NaAgI6 (P-1)

This crystal was modelled from NaAuI6 (P-1; itself a constructed crystal) by replacing Au by Ag.

Method
We optimised the atoms and lattice with plane-wave HSE06 in our DFT code, keeping the symmetry. For comparison we relaxed it with r2SCAN (our DFT code) and r2SCAN+SOC (our DFT code).

Computing times, on virtual CPUs of a shared AMD EPYC server
Method | k-points | One run
HSE06 (our DFT code) | 5×3×2 | 83 s on 2 CPUs
r2SCAN (our DFT code) | 6×4×3 | 1.9 min on 1 CPU
r2SCAN+SOC (our DFT code) | 6×4×3 | 71 s on 4 CPUs
B1WC (VASP) | 4×2×2 | not given
One run is the wall time to compute the 8-atom cell from scratch, at fixed geometry with those k-points, plus any analysis of its bands, orbitals and charges, which differs between methods. Semilocal runs correct the energies, forces and stresses of HSE06 (our DFT code) and B1WC (VASP) for a coarse k-mesh, and a single run's time leaves them out.

The formation energy's elemental references include the I2 molecule.

Structure
data_NaAgI6
_symmetry_space_group_name_H-M 'P-1'
_symmetry_Int_Tables_number 2
_cell_length_a 4.74
_cell_length_b 7.678
_cell_length_c 10.427
_cell_angle_alpha 94.84
_cell_angle_beta 99.03
_cell_angle_gamma 92.09
loop_
_atom_site_label
_atom_site_fract_x
_atom_site_fract_y
_atom_site_fract_z
Na1 0 0 0
I1 0.0873 0.3196 0.8285
I2 0.4046 0.0985 0.5975
I3 0.5454 0.2332 0.1525
Ag1 0.5 0.5 0

Properties
Property | Method and value
Band gap (eV) | HSE06 gives 0.88, r2SCAN gives 0.46, r2SCAN+SOC gives 0.35
Formation energy (eV/atom) | HSE06 gives −0.459, r2SCAN gives −0.570, r2SCAN+SOC gives −0.573
Volume per atom (Å³) | HSE06 gives 46.62, r2SCAN gives 44.69, r2SCAN+SOC gives 44.99
Bulk modulus (GPa) | HSE06 gives 5, r2SCAN gives 7

The machine-learned potential PET-OMAD-S disagrees on the volume per atom, giving 40.92 Å³. PBEsol in our DFT code disagrees on the volume per atom, giving 40.96 Å³. Local-orbital vdW-DF-C09 in the program SIESTA has no result, as its relaxation didn't settle in 14 steps. Local-orbital rev-vdW-DF2 in the program CP2K has no result, as it relaxes the parent to another structure.

Stability
At 0 K, PBEsol in our DFT code finds no imaginary vibration at the zone centre.